Relaxed structures from a DFT study of gaseous SiH3Br; name: bromosilane

They can include metastable forms and fragments. An ion may have rearranged or come apart. Learned potentials proposed many of the starting structures.

The cation of SiH3Br (1 Br, 3 H and 1 Si atoms, charge +1, doublet), relaxed in ωB97X-D3(BJ):
5
pbc="F F F"
Si -0.231 -0.221 0.082
H -0.294 -1.152 -1.049
H -1.42 0.571 0.413
H 0.641 -0.61 1.213
Br 1.304 1.412 -0.659

The anion of SiH3Br (1 Br, 3 H and 1 Si atoms, charge -1, doublet), relaxed in ωB97X-D3(BJ):
5
pbc="F F F"
Si 0.136 -0.151 0.269
H -0.254 -1.108 -0.815
H -1.094 0.639 0.592
H 0.212 -1.095 1.485
Br 0.999 1.714 -1.53
